Relaxed structures from a DFT study of In on C's site at the coherent twin boundary on (111) in C (Fd-3m)

They can include metastable forms and reference structures, such as a clean host or a free molecule. Learned potentials proposed many of the starting structures, and made any amorphous part.

A guest at one site (C431In, charge -1), relaxed in r2SCAN:
432
Lattice="7.5515 -4.3599 0 0 8.7197 0 0 0 37.0507" pbc="T T T"
C 3.793 -2.19 1.518
C 6.286 -2.107 1.538
In 0.001 0 1.498
C 2.585 -0.03 1.538
C 5.035 0 1.521
C 6.234 2.136 1.538
C 3.76 2.17 1.518
C 1.267 2.253 1.538
C 4.967 4.33 1.538
C 0.001 4.379 1.518
C 2.518 4.36 1.521
C 1.319 6.496 1.538
C 5.037 -2.908 2.041
C 3.828 -0.733 2.03
C 6.273 -0.679 2.03
C 5.003 1.412 2.03
C 2.515 1.452 2.041
C 3.725 3.627 2.03
C 1.279 3.681 2.03
C 0.001 5.816 2.041
C 2.549 5.771 2.03
C 1.541 -0.889 2.157
C 0.001 1.779 2.157
C 6.012 3.47 2.157
C 5.034 -2.906 3.589
C 1.318 -0.761 3.626
C 3.79 -0.732 3.598
C 6.291 -0.712 3.598
C 5.023 1.444 3.598
C 0.001 1.521 3.626
C 2.519 1.454 3.589
C 1.261 3.648 3.598
C 3.762 3.628 3.598
C 6.235 3.599 3.626
C 0.001 5.812 3.589
C 2.529 5.804 3.598
C 6.285 -3.629 4.104
C 5.04 -1.451 4.109
C 1.267 0.731 4.104
C 3.776 0.721 4.109
C 6.289 0.73 4.109
C 2.512 2.909 4.109
C 1.264 5.09 4.109
C 3.777 5.081 4.109
C 0.001 7.257 4.104
C 2.546 -1.47 4.154
C 0.001 2.939 4.154
C 5.006 2.89 4.154
C 6.292 -3.632 5.647
C 1.261 0.728 5.647
C 0.001 7.264 5.647
C 2.537 -1.465 5.674
C 5.039 -1.454 5.654
C 3.774 0.723 5.654
C 6.292 0.73 5.654
C 0.001 2.929 5.674
C 2.514 2.906 5.654
C 5.016 2.895 5.674
C 1.26 5.09 5.654
C 3.779 5.083 5.654
C 3.785 -2.185 6.179
C 6.295 -2.176 6.169
C 0.001 0 6.157
C 2.52 -0.003 6.169
C 5.035 0 6.166
C 1.258 2.184 6.169
C 3.767 2.174 6.179
C 6.29 2.179 6.169
C 0.001 4.37 6.179
C 2.518 4.36 6.166
C 5.032 4.357 6.169
C 1.263 6.539 6.169
C 3.782 -2.183 7.711
C 6.294 -2.18 7.706
C 0.001 0 7.7
C 2.518 0 7.706
C 5.035 0 7.705
C 1.259 2.18 7.706
C 3.77 2.176 7.711
C 6.293 2.18 7.706
C 0.001 4.366 7.711
C 2.518 4.36 7.705
C 5.035 4.36 7.706
C 1.259 6.54 7.706
C 5.037 -2.908 8.226
C 1.259 -0.727 8.22
C 3.777 -0.728 8.223
C 6.294 -0.725 8.223
C 0.001 1.453 8.22
C 2.516 1.452 8.226
C 5.034 1.453 8.223
C 1.259 3.634 8.223
C 3.775 3.632 8.223
C 6.293 3.633 8.22
C 0.001 5.815 8.226
C 2.519 5.812 8.223
C 5.036 -2.907 9.786
C 1.259 -0.727 9.783
C 3.777 -0.727 9.785
C 6.293 -0.727 9.785
C 0.001 1.453 9.783
C 2.517 1.452 9.786
C 5.035 1.453 9.785
C 1.259 3.633 9.785
C 3.776 3.633 9.785
C 6.294 3.633 9.783
C 0.001 5.814 9.786
C 2.518 5.813 9.785
C 3.777 -2.18 10.301
C 6.294 -2.18 10.301
C 0.001 0 10.3
C 2.517 -0.001 10.301
C 5.035 0 10.301
C 1.259 2.18 10.301
C 3.776 2.18 10.301
C 6.293 2.18 10.301
C 0.001 4.36 10.301
C 2.518 4.36 10.301
C 5.035 4.359 10.301
C 1.259 6.54 10.301
C 3.776 -2.18 11.837
C 6.294 -2.18 11.837
C 0.001 0 11.836
C 2.518 -0.001 11.837
C 5.035 0 11.837
C 1.259 2.18 11.837
C 3.776 2.18 11.837
C 6.293 2.18 11.837
C 0.001 4.36 11.837
C 2.518 4.36 11.837
C 5.035 4.359 11.837
C 1.259 6.54 11.837
C 6.294 -3.633 12.35
C 5.035 -1.453 12.35
C 1.259 0.726 12.35
C 3.776 0.726 12.35
C 6.293 0.727 12.35
C 2.518 2.906 12.35
C 1.259 5.086 12.35
C 3.776 5.086 12.35
C 0.001 7.266 12.35
C 2.518 -1.453 12.35
C 0.001 2.906 12.35
C 5.035 2.906 12.35
C 6.294 -3.633 13.887
C 2.518 -1.453 13.887
C 5.035 -1.453 13.887
C 1.259 0.726 13.887
C 3.776 0.726 13.887
C 6.293 0.727 13.887
C 0.001 2.906 13.887
C 2.518 2.906 13.887
C 5.035 2.906 13.887
C 1.259 5.086 13.887
C 3.776 5.086 13.887
C 0.001 7.266 13.887
C 5.035 -2.907 14.4
C 1.259 -0.727 14.4
C 3.776 -0.727 14.4
C 6.293 -0.727 14.4
C 0.001 1.453 14.4
C 2.518 1.453 14.4
C 5.035 1.453 14.4
C 1.259 3.633 14.4
C 3.776 3.633 14.4
C 6.293 3.633 14.4
C 0.001 5.813 14.4
C 2.518 5.813 14.4
C 5.035 -2.907 15.937
C 1.259 -0.727 15.937
C 3.776 -0.727 15.937
C 6.293 -0.727 15.937
C 0.001 1.453 15.937
C 2.518 1.453 15.937
C 5.035 1.453 15.937
C 1.259 3.633 15.937
C 3.776 3.633 15.937
C 6.293 3.633 15.937
C 0.001 5.813 15.937
C 2.518 5.813 15.937
C 3.776 -2.18 16.45
C 6.293 -2.18 16.45
C 0.001 0 16.45
C 2.518 0 16.45
C 5.035 0 16.45
C 1.259 2.18 16.45
C 3.776 2.18 16.45
C 6.293 2.18 16.45
C 0.001 4.36 16.45
C 2.518 4.36 16.45
C 5.035 4.36 16.45
C 1.259 6.54 16.45
C 3.776 -2.18 17.987
C 6.293 -2.18 17.987
C 0.001 0 17.987
C 2.518 0 17.987
C 5.035 0 17.987
C 1.259 2.18 17.987
C 3.776 2.18 17.987
C 6.293 2.18 17.987
C 0.001 4.36 17.987
C 2.518 4.36 17.987
C 5.035 4.36 17.987
C 1.259 6.54 17.987
C 6.293 -3.633 18.5
C 2.518 -1.453 18.5
C 5.035 -1.453 18.5
C 1.259 0.726 18.5
C 3.776 0.726 18.5
C 6.293 0.726 18.5
C 0.001 2.906 18.5
C 2.518 2.906 18.5
C 5.035 2.906 18.5
C 1.259 5.086 18.5
C 3.776 5.086 18.5
C 0.001 7.266 18.5
C 6.293 -3.633 20.038
C 2.518 -1.453 20.038
C 5.035 -1.453 20.038
C 1.259 0.726 20.038
C 3.776 0.726 20.038
C 6.293 0.726 20.038
C 0.001 2.906 20.038
C 2.518 2.906 20.038
C 5.035 2.906 20.038
C 1.259 5.086 20.038
C 3.776 5.086 20.038
C 0.001 7.266 20.038
C 5.035 -2.907 20.55
C 1.259 -0.727 20.55
C 3.776 -0.727 20.55
C 6.293 -0.727 20.55
C 0.001 1.453 20.55
C 2.518 1.453 20.55
C 5.035 1.453 20.55
C 1.259 3.633 20.55
C 3.776 3.633 20.55
C 6.293 3.633 20.55
C 0.001 5.813 20.55
C 2.518 5.813 20.55
C 5.035 -2.907 22.088
C 1.259 -0.727 22.088
C 3.776 -0.727 22.088
C 6.293 -0.727 22.088
C 0.001 1.453 22.088
C 2.518 1.453 22.088
C 5.035 1.453 22.088
C 1.259 3.633 22.088
C 3.776 3.633 22.088
C 6.293 3.633 22.088
C 0.001 5.813 22.088
C 2.518 5.813 22.088
C 3.776 -2.18 22.6
C 6.293 -2.18 22.6
C 0.001 0 22.6
C 2.518 0 22.6
C 5.035 0 22.6
C 1.259 2.18 22.6
C 3.776 2.18 22.6
C 6.293 2.18 22.6
C 0.001 4.36 22.6
C 2.518 4.36 22.6
C 5.035 4.36 22.6
C 1.259 6.54 22.6
C 3.776 -2.18 24.138
C 6.293 -2.18 24.138
C 0.001 0 24.138
C 2.518 0 24.138
C 5.035 0 24.138
C 1.259 2.18 24.138
C 3.776 2.18 24.138
C 6.293 2.18 24.138
C 0.001 4.36 24.138
C 2.518 4.36 24.138
C 5.035 4.36 24.138
C 1.259 6.54 24.138
C 6.293 -3.633 24.65
C 2.518 -1.453 24.65
C 5.035 -1.453 24.65
C 1.259 0.726 24.65
C 3.776 0.727 24.65
C 6.293 0.726 24.65
C 0.001 2.906 24.65
C 2.518 2.906 24.65
C 5.035 2.906 24.65
C 1.259 5.086 24.65
C 3.776 5.086 24.65
C 0.001 7.266 24.65
C 6.293 -3.633 26.187
C 2.518 -1.453 26.186
C 5.035 -1.453 26.186
C 1.259 0.726 26.187
C 3.776 0.727 26.186
C 6.293 0.726 26.186
C 0.001 2.906 26.186
C 2.518 2.906 26.186
C 5.035 2.906 26.186
C 1.259 5.086 26.186
C 3.776 5.086 26.186
C 0.001 7.266 26.187
C 5.035 -2.907 26.703
C 1.259 -0.727 26.703
C 3.776 -0.727 26.703
C 6.293 -0.727 26.703
C 0.001 1.453 26.703
C 2.518 1.453 26.703
C 5.035 1.453 26.703
C 1.259 3.633 26.703
C 3.776 3.633 26.703
C 6.294 3.633 26.703
C 0.001 5.813 26.703
C 2.518 5.813 26.703
C 5.035 -2.907 28.265
C 1.259 -0.727 28.265
C 3.776 -0.727 28.264
C 6.293 -0.727 28.264
C 0.001 1.453 28.265
C 2.518 1.453 28.265
C 5.035 1.453 28.264
C 1.259 3.633 28.264
C 3.776 3.633 28.264
C 6.294 3.633 28.265
C 0.001 5.813 28.265
C 2.517 5.813 28.264
C 6.293 -3.633 28.781
C 2.517 -1.453 28.78
C 5.034 -1.453 28.781
C 1.259 0.726 28.781
C 3.777 0.727 28.781
C 6.293 0.726 28.781
C 0.001 2.906 28.78
C 2.518 2.907 28.781
C 5.035 2.907 28.78
C 1.259 5.086 28.781
C 3.776 5.087 28.781
C 0.001 7.266 28.781
C 6.293 -3.633 30.318
C 2.517 -1.453 30.315
C 5.034 -1.453 30.317
C 1.26 0.727 30.318
C 3.777 0.727 30.317
C 6.293 0.725 30.317
C 0.001 2.905 30.315
C 2.519 2.907 30.317
C 5.036 2.907 30.315
C 1.259 5.085 30.317
C 3.775 5.087 30.317
C 0.001 7.266 30.318
C 3.773 -2.178 30.828
C 6.293 -2.179 30.83
C 0.001 0 30.832
C 2.519 0 30.83
C 5.035 0 30.832
C 1.26 2.181 30.83
C 3.779 2.182 30.828
C 6.293 2.178 30.83
C 0.001 4.356 30.828
C 2.518 4.36 30.832
C 5.034 4.36 30.83
C 1.259 6.538 30.83
C 3.772 -2.177 32.364
C 6.291 -2.178 32.367
C 0.001 0 32.371
C 2.521 0.001 32.367
C 5.035 0 32.372
C 1.262 2.182 32.367
C 3.781 2.182 32.364
C 6.293 2.176 32.367
C 0.001 4.354 32.364
C 2.518 4.36 32.372
C 5.032 4.361 32.367
C 1.26 6.536 32.367
C 5.024 -2.901 32.872
C 1.263 -0.729 32.879
C 3.776 -0.726 32.885
C 6.293 -0.727 32.885
C 0.001 1.458 32.879
C 2.528 1.459 32.872
C 5.036 1.453 32.885
C 1.26 3.632 32.885
C 3.776 3.634 32.885
C 6.289 3.631 32.879
C 0.001 5.801 32.872
C 2.517 5.813 32.885
C 5.02 -2.898 34.401
C 1.267 -0.731 34.413
C 3.777 -0.726 34.43
C 6.292 -0.727 34.43
C 0.001 1.462 34.413
C 2.533 1.462 34.401
C 5.036 1.452 34.43
C 1.261 3.633 34.43
C 3.775 3.634 34.43
C 6.285 3.628 34.413
C 0.001 5.795 34.401
C 2.517 5.812 34.43
C 6.259 -3.614 34.897
C 2.521 -1.455 34.943
C 5.033 -1.452 34.941
C 1.293 0.746 34.897
C 3.779 0.728 34.941
C 6.293 0.724 34.941
C 0.001 2.91 34.943
C 2.52 2.908 34.941
C 5.031 2.904 34.943
C 1.259 5.084 34.941
C 3.774 5.088 34.941
C 0.001 7.227 34.897
C 6.279 -3.625 36.414
C 1.273 0.735 36.414
C 0.001 7.25 36.414
C 2.524 -1.457 36.495
C 5.038 -1.454 36.494
C 3.774 0.724 36.494
C 6.292 0.729 36.494
C 0.001 2.914 36.495
C 2.514 2.906 36.494
C 5.029 2.903 36.495
C 1.261 5.089 36.494
C 3.778 5.084 36.494
C 0.001 0 36.651
C 3.785 -2.185 37.014
C 6.298 -2.172 37.007
C 2.522 -0.009 37.007
C 5.035 0 37.012
C 1.254 2.188 37.007
C 3.768 2.175 37.014
C 6.284 2.18 37.007
C 0.001 4.37 37.014
C 2.518 4.36 37.012
C 5.03 4.351 37.007
C 1.269 6.54 37.007

A guest at one site (C431In, charge -1), relaxed in r2SCAN:
432
Lattice="7.5515 -4.3599 0 0 8.7197 0 0 0 37.0507" pbc="T T T"
C 3.768 -2.175 1.522
C 6.284 -2.18 1.529
C 2.522 0.008 1.529
C 5.035 0 1.524
C 1.269 2.18 1.529
C 3.785 2.185 1.522
C 6.298 2.172 1.529
C 0 4.35 1.522
C 2.518 4.36 1.524
C 5.03 4.368 1.529
C 1.254 6.532 1.529
C 0 0 1.884
C 5.028 -2.903 2.041
C 3.774 -0.724 2.042
C 6.292 -0.73 2.042
C 2.524 1.457 2.041
C 5.038 1.453 2.042
C 1.261 3.63 2.042
C 3.778 3.636 2.042
C 0 5.806 2.041
C 2.514 5.813 2.042
C 1.273 -0.735 2.122
C 0 1.47 2.122
C 6.279 3.625 2.122
C 5.031 -2.905 3.593
C 1.293 -0.746 3.639
C 3.778 -0.728 3.595
C 6.293 -0.724 3.595
C 0 1.493 3.639
C 2.521 1.455 3.593
C 5.033 1.452 3.595
C 1.259 3.636 3.595
C 3.774 3.632 3.595
C 6.259 3.614 3.639
C 0 5.809 3.593
C 2.52 5.812 3.595
C 6.285 -3.629 4.123
C 2.533 -1.462 4.135
C 5.035 -1.452 4.106
C 1.267 0.731 4.123
C 3.777 0.725 4.106
C 6.292 0.727 4.106
C 0 2.924 4.135
C 2.517 2.908 4.106
C 5.019 2.898 4.135
C 1.26 5.087 4.106
C 3.775 5.085 4.106
C 0 7.257 4.123
C 6.289 -3.631 5.657
C 2.528 -1.459 5.664
C 5.036 -1.453 5.651
C 1.263 0.729 5.657
C 3.776 0.726 5.651
C 6.293 0.727 5.651
C 0 2.919 5.664
C 2.517 2.907 5.651
C 5.024 2.901 5.664
C 1.26 5.087 5.651
C 3.776 5.086 5.651
C 0 7.262 5.657
C 3.781 -2.182 6.171
C 6.293 -2.176 6.169
C 0 0 6.165
C 2.521 -0.001 6.169
C 5.035 0 6.164
C 1.259 2.183 6.169
C 3.772 2.177 6.171
C 6.291 2.178 6.169
C 0 4.365 6.171
C 2.518 4.36 6.164
C 5.032 4.359 6.169
C 1.262 6.538 6.169
C 3.779 -2.182 7.706
C 6.293 -2.179 7.705
C 0 0 7.703
C 2.519 0 7.705
C 5.035 0 7.703
C 1.259 2.181 7.705
C 3.773 2.178 7.706
C 6.292 2.179 7.705
C 0 4.364 7.706
C 2.518 4.36 7.703
C 5.033 4.36 7.705
C 1.26 6.539 7.705
C 5.036 -2.907 8.223
C 1.26 -0.727 8.22
C 3.777 -0.727 8.221
C 6.293 -0.725 8.221
C 0 1.454 8.22
C 2.517 1.453 8.223
C 5.034 1.453 8.221
C 1.259 3.634 8.221
C 3.775 3.633 8.221
C 6.293 3.633 8.22
C 0 5.814 8.223
C 2.519 5.813 8.221
C 5.035 -2.907 9.783
C 1.259 -0.727 9.782
C 3.777 -0.727 9.783
C 6.293 -0.726 9.783
C 0 1.453 9.782
C 2.517 1.453 9.783
C 5.034 1.453 9.783
C 1.259 3.634 9.783
C 3.776 3.633 9.783
C 6.293 3.633 9.782
C 0 5.814 9.783
C 2.518 5.813 9.783
C 3.776 -2.18 10.299
C 6.294 -2.18 10.299
C 0 0 10.298
C 2.518 0 10.299
C 5.035 0 10.299
C 1.259 2.18 10.299
C 3.776 2.18 10.299
C 6.293 2.18 10.299
C 0 4.36 10.299
C 2.518 4.36 10.299
C 5.035 4.36 10.299
C 1.259 6.54 10.299
C 3.776 -2.18 11.835
C 6.294 -2.18 11.835
C 0 0 11.835
C 2.518 0 11.835
C 5.035 0 11.835
C 1.259 2.18 11.835
C 3.776 2.18 11.835
C 6.293 2.18 11.835
C 0 4.36 11.835
C 2.518 4.36 11.835
C 5.035 4.36 11.835
C 1.259 6.54 11.835
C 6.293 -3.633 12.348
C 2.518 -1.453 12.348
C 5.035 -1.453 12.348
C 1.259 0.727 12.348
C 3.776 0.727 12.348
C 6.293 0.727 12.348
C 0.001 2.907 12.348
C 2.518 2.907 12.348
C 5.035 2.907 12.348
C 1.259 5.087 12.348
C 3.776 5.086 12.348
C 0.001 7.266 12.348
C 6.293 -3.633 13.885
C 2.518 -1.453 13.885
C 5.035 -1.453 13.885
C 1.259 0.727 13.885
C 3.776 0.727 13.885
C 6.293 0.727 13.885
C 0.001 2.907 13.885
C 2.518 2.907 13.885
C 5.035 2.907 13.885
C 1.259 5.087 13.885
C 3.776 5.086 13.885
C 0.001 7.266 13.885
C 5.035 -2.907 14.398
C 1.259 -0.727 14.398
C 3.776 -0.727 14.398
C 6.293 -0.727 14.398
C 0.001 1.453 14.398
C 2.518 1.453 14.398
C 5.035 1.453 14.398
C 1.259 3.633 14.398
C 3.776 3.633 14.398
C 6.293 3.633 14.398
C 0.001 5.813 14.398
C 2.518 5.813 14.398
C 5.035 -2.907 15.935
C 1.259 -0.727 15.935
C 3.776 -0.727 15.936
C 6.293 -0.727 15.936
C 0.001 1.453 15.935
C 2.518 1.453 15.935
C 5.035 1.453 15.936
C 1.259 3.633 15.936
C 3.776 3.633 15.936
C 6.293 3.633 15.935
C 0.001 5.813 15.935
C 2.518 5.813 15.936
C 3.776 -2.18 16.448
C 6.293 -2.18 16.448
C 0 0 16.448
C 2.518 0 16.448
C 5.035 0 16.448
C 1.259 2.18 16.448
C 3.776 2.18 16.448
C 6.293 2.18 16.448
C 0 4.36 16.448
C 2.518 4.36 16.448
C 5.035 4.36 16.448
C 1.259 6.54 16.448
C 3.776 -2.18 17.986
C 6.293 -2.18 17.986
C 0 0 17.986
C 2.518 0 17.986
C 5.035 0 17.986
C 1.259 2.18 17.986
C 3.776 2.18 17.986
C 6.293 2.18 17.986
C 0 4.36 17.986
C 2.518 4.36 17.986
C 5.035 4.36 17.986
C 1.259 6.54 17.986
C 6.293 -3.633 18.498
C 2.518 -1.453 18.498
C 5.035 -1.453 18.498
C 1.259 0.727 18.498
C 3.776 0.727 18.498
C 6.293 0.727 18.498
C 0 2.907 18.498
C 2.518 2.907 18.498
C 5.035 2.907 18.498
C 1.259 5.086 18.498
C 3.776 5.086 18.498
C 0 7.266 18.498
C 6.293 -3.633 20.036
C 2.518 -1.453 20.036
C 5.035 -1.453 20.036
C 1.259 0.727 20.036
C 3.776 0.727 20.036
C 6.293 0.727 20.036
C 0 2.907 20.036
C 2.518 2.907 20.036
C 5.035 2.907 20.036
C 1.259 5.086 20.036
C 3.776 5.086 20.036
C 0 7.266 20.036
C 5.035 -2.907 20.548
C 1.259 -0.727 20.548
C 3.776 -0.727 20.548
C 6.293 -0.727 20.548
C 0 1.453 20.548
C 2.518 1.453 20.548
C 5.035 1.453 20.548
C 1.259 3.633 20.548
C 3.776 3.633 20.548
C 6.293 3.633 20.548
C 0 5.813 20.548
C 2.518 5.813 20.548
C 5.035 -2.907 22.086
C 1.259 -0.727 22.086
C 3.776 -0.727 22.086
C 6.293 -0.727 22.086
C 0 1.453 22.086
C 2.518 1.453 22.086
C 5.035 1.453 22.086
C 1.259 3.633 22.086
C 3.776 3.633 22.086
C 6.293 3.633 22.086
C 0 5.813 22.086
C 2.518 5.813 22.086
C 3.776 -2.18 22.598
C 6.293 -2.18 22.598
C 0 0 22.598
C 2.518 0 22.598
C 5.035 0 22.598
C 1.259 2.18 22.598
C 3.776 2.18 22.598
C 6.293 2.18 22.598
C 0 4.36 22.598
C 2.518 4.36 22.598
C 5.035 4.36 22.598
C 1.259 6.54 22.598
C 3.776 -2.18 24.136
C 6.293 -2.18 24.136
C 0 0 24.136
C 2.518 0 24.136
C 5.035 0 24.136
C 1.259 2.18 24.136
C 3.776 2.18 24.136
C 6.293 2.18 24.136
C 0 4.36 24.136
C 2.518 4.36 24.136
C 5.035 4.36 24.136
C 1.259 6.54 24.136
C 6.293 -3.633 24.649
C 2.518 -1.453 24.649
C 5.035 -1.453 24.649
C 1.259 0.727 24.649
C 3.776 0.727 24.649
C 6.293 0.727 24.649
C 0 2.907 24.649
C 2.518 2.907 24.649
C 5.035 2.907 24.649
C 1.259 5.087 24.649
C 3.776 5.087 24.649
C 0 7.266 24.649
C 6.293 -3.633 26.185
C 2.517 -1.453 26.185
C 5.035 -1.453 26.185
C 1.259 0.727 26.185
C 3.776 0.727 26.185
C 6.293 0.727 26.185
C 0 2.906 26.185
C 2.518 2.907 26.185
C 5.035 2.907 26.185
C 1.259 5.087 26.185
C 3.776 5.087 26.185
C 0 7.266 26.185
C 5.035 -2.907 26.701
C 1.259 -0.726 26.701
C 3.776 -0.727 26.701
C 6.293 -0.727 26.701
C 0 1.453 26.701
C 2.517 1.453 26.701
C 5.035 1.453 26.701
C 1.259 3.633 26.701
C 3.776 3.633 26.701
C 6.294 3.633 26.701
C 0 5.813 26.701
C 2.517 5.813 26.701
C 5.035 -2.907 28.264
C 1.258 -0.726 28.262
C 3.776 -0.726 28.262
C 6.293 -0.727 28.262
C 0 1.453 28.262
C 2.517 1.453 28.264
C 5.035 1.453 28.262
C 1.259 3.633 28.262
C 3.776 3.633 28.262
C 6.294 3.634 28.262
C 0 5.813 28.264
C 2.517 5.813 28.262
C 6.294 -3.633 28.78
C 2.516 -1.452 28.777
C 5.034 -1.453 28.779
C 1.259 0.726 28.78
C 3.776 0.727 28.779
C 6.293 0.726 28.779
C 0 2.905 28.777
C 2.518 2.907 28.779
C 5.036 2.907 28.777
C 1.259 5.086 28.779
C 3.776 5.087 28.779
C 0 7.267 28.78
C 6.293 -3.633 30.318
C 2.515 -1.452 30.312
C 5.033 -1.453 30.316
C 1.259 0.727 30.318
C 3.777 0.727 30.316
C 6.293 0.725 30.316
C 0 2.904 30.312
C 2.519 2.907 30.316
C 5.037 2.908 30.312
C 1.259 5.085 30.316
C 3.775 5.087 30.316
C 0 7.267 30.318
C 3.77 -2.177 30.824
C 6.293 -2.18 30.829
C 0 0 30.835
C 2.518 0 30.829
C 5.035 0 30.83
C 1.259 2.18 30.829
C 3.782 2.183 30.824
C 6.293 2.18 30.829
C 0 4.353 30.824
C 2.517 4.36 30.83
C 5.035 4.36 30.829
C 1.259 6.54 30.829
C 3.767 -2.175 32.357
C 6.289 -2.179 32.367
C 0 0 32.378
C 2.52 0.003 32.367
C 5.035 0 32.37
C 1.263 2.181 32.367
C 3.785 2.185 32.357
C 6.294 2.176 32.367
C 0 4.349 32.357
C 2.517 4.36 32.37
C 5.032 4.363 32.367
C 1.258 6.536 32.367
C 5.015 -2.895 32.862
C 1.261 -0.728 32.889
C 3.773 -0.724 32.882
C 6.292 -0.73 32.882
C 0 1.455 32.889
C 2.537 1.465 32.862
C 5.039 1.454 32.882
C 1.26 3.63 32.882
C 3.779 3.636 32.882
C 6.291 3.632 32.889
C 0 5.791 32.862
C 2.514 5.814 32.882
C 5.006 -2.89 34.382
C 1.267 -0.731 34.431
C 3.775 -0.721 34.427
C 6.288 -0.73 34.427
C 0 1.463 34.431
C 2.546 1.47 34.382
C 5.04 1.451 34.427
C 1.264 3.63 34.427
C 3.777 3.639 34.427
C 6.285 3.629 34.431
C 0 5.78 34.382
C 2.512 5.811 34.427
C 6.235 -3.599 34.909
C 2.519 -1.454 34.946
C 5.023 -1.444 34.938
C 3.79 0.732 34.938
C 6.291 0.712 34.938
C 1.318 0.761 34.909
C 0 2.908 34.946
C 2.529 2.916 34.938
C 5.034 2.906 34.946
C 1.261 5.072 34.938
C 3.762 5.092 34.938
C 0 7.199 34.909
C 6.011 -3.47 36.379
C 1.541 0.889 36.379
C 0 6.941 36.379
C 2.515 -1.452 36.494
C 5.003 -1.412 36.505
C 3.828 0.733 36.505
C 6.273 0.679 36.505
C 0 2.904 36.494
C 2.549 2.948 36.505
C 5.037 2.908 36.494
C 1.279 5.038 36.505
C 3.724 5.093 36.505
C 3.76 -2.17 37.017
C 6.234 -2.136 36.997
In 0 0 37.037
C 2.585 0.03 36.997
C 5.035 0 37.015
C 6.285 2.107 36.997
C 1.318 2.223 36.997
C 3.792 2.189 37.017
C 0 4.341 37.017
C 2.518 4.36 37.015
C 4.967 4.39 36.997
C 1.267 6.466 36.997
